Relaxed structures: H4FeO2Br2

One point defect at a time was put into H4FeO2Br2: H vacancy; O vacancy; Br vacancy. The perfect cell has 36 atoms. Its lattice was held, and the atoms relaxed.

H4FeO2Br2 (C2/m), spin-polarized, relaxed in HSE06:
{"group": "C2/m", "cell": {"a": 8.187, "b": 8.967, "c": 3.858, "beta": 103.01}, "sites": [["Br", "4i", 0.2318, 0, 0.6098], ["Fe", "2a", 0, 0, 0], ["H", "8j", 0.0852, 0.2957, 0.1408], ["O", "4g", 0, 0.2318, 0]]}

A neutral O vacancy in H4FeO2Br2 (C2/m), 36-atom cell, spin-polarized, relaxed in r2SCAN:
35
Lattice="7.642 0 0.4149 0 -8.9216 0 -2.32 4.4608 -7.6481" pbc="T T T"
H -1.808 -1.753 -7.058
H -1.796 1.876 -7.066
H 1.746 1.965 -7.149
H 2.01 -2.686 -6.844
Br -0.607 0.101 -5.95
Br 3.159 -4.436 -5.722
Br -0.843 -4.404 -5.427
Br 2.977 0.014 -5.257
H 0.295 -6.23 -4.331
H 0.26 -2.592 -4.316
H 4.034 -1.79 -4.122
H 4.06 1.892 -4.128
O 0.754 -2.005 -3.714
Fe 0.766 0.053 -3.681
O 0.775 2.105 -3.717
Fe 4.556 -4.408 -3.552
O 4.568 -6.465 -3.519
O 4.547 -2.356 -3.516
H 1.288 -6.251 -3.112
H 1.262 -2.569 -3.105
H 5.027 -1.769 -2.903
H 5.062 1.868 -2.918
Br 2.345 -4.447 -1.976
Br 6.165 0.056 -1.806
Br 2.163 0.024 -1.511
Br 5.929 -4.359 -1.283
H 3.312 -7.147 -0.389
H 7.13 -6.214 -0.176
H 7.118 -2.585 -0.168
H 3.576 -2.496 -0.084
Fe 0 -8.866 0
O 0 -6.788 0
O 0 -2.011 0
O 3.821 -6.57 0.207
Fe 3.821 -4.521 0.207

A neutral O vacancy in H4FeO2Br2 (C2/m), 36-atom cell, spin-polarized, relaxed in PBEsol:
35
Lattice="7.8043 0 0.3287 0 -8.6419 0 -2.3009 4.321 -7.3183" pbc="T T T"
H -1.728 -1.638 -6.765
H -1.72 1.78 -6.77
H 1.844 1.809 -6.831
H 2.142 -2.608 -6.566
Br -0.558 0.107 -5.744
Br 3.3 -4.303 -5.596
Br -0.855 -4.264 -5.157
Br 3.029 0.019 -4.974
H 0.259 -5.987 -4.144
H 0.24 -2.555 -4.135
H 4.125 -1.664 -3.99
H 4.147 1.765 -4
O 0.799 2.069 -3.554
Fe 4.693 -4.267 -3.478
O 0.782 -1.969 -3.546
Fe 0.81 0.054 -3.511
O 4.721 -6.29 -3.444
O 4.704 -2.252 -3.435
H 1.378 -5.985 -3
H 1.356 -2.556 -2.99
H 5.263 1.766 -2.854
H 5.245 -1.666 -2.845
Br 2.475 -4.302 -2.016
Br 6.358 0.057 -1.833
Br 2.203 0.018 -1.393
Br 6.062 -4.214 -1.245
H 3.361 -6.929 -0.423
H 7.231 -5.958 -0.225
H 3.659 -2.512 -0.158
H 7.223 -2.541 -0.219
Fe 0 -8.577 0
O 0 -6.543 0
O 0 -1.958 0
O 3.902 -6.341 0.164
Fe 3.902 -4.325 0.164

A neutral O vacancy in H4FeO2Br2 (C2/m), 36-atom cell, spin-polarized, relaxed in HSE06:
35
Lattice="8.186 0 0.1466 0 -8.9675 0 -2.2214 4.4837 -7.5598" pbc="T T T"
H 2.128 2.03 -7.207
H -1.618 1.891 -7.064
H -1.642 -1.758 -7.038
H 2.435 -2.757 -6.942
Br -0.31 0.088 -6.083
Br 3.743 -4.456 -5.968
Br -0.857 -4.417 -5.237
Br 3.219 0.02 -5.22
H 0.403 -6.256 -4.298
H 0.387 -2.603 -4.278
H 4.448 -1.794 -4.216
H 4.475 1.914 -4.248
O 0.96 2.127 -3.759
O 5.023 -6.497 -3.673
Fe 5.021 -4.424 -3.7
O 5.005 -2.357 -3.654
O 0.941 -2.013 -3.74
Fe 0.944 0.06 -3.713
H 1.517 -6.278 -3.198
H 1.489 -2.569 -3.165
H 5.562 -1.772 -3.115
H 5.578 1.881 -3.136
Br 2.745 -4.464 -2.193
Br 6.822 0.067 -2.176
Br 2.222 0.028 -1.445
Br 6.275 -4.396 -1.33
H 3.53 -7.241 -0.471
H 7.606 -6.242 -0.375
H 7.583 -2.593 -0.349
H 3.837 -2.454 -0.206
Fe 0 -8.904 0
O 0 -6.813 0
O 0 -2.022 0
O 4.093 -6.667 0.073
Fe 4.093 -4.616 0.073
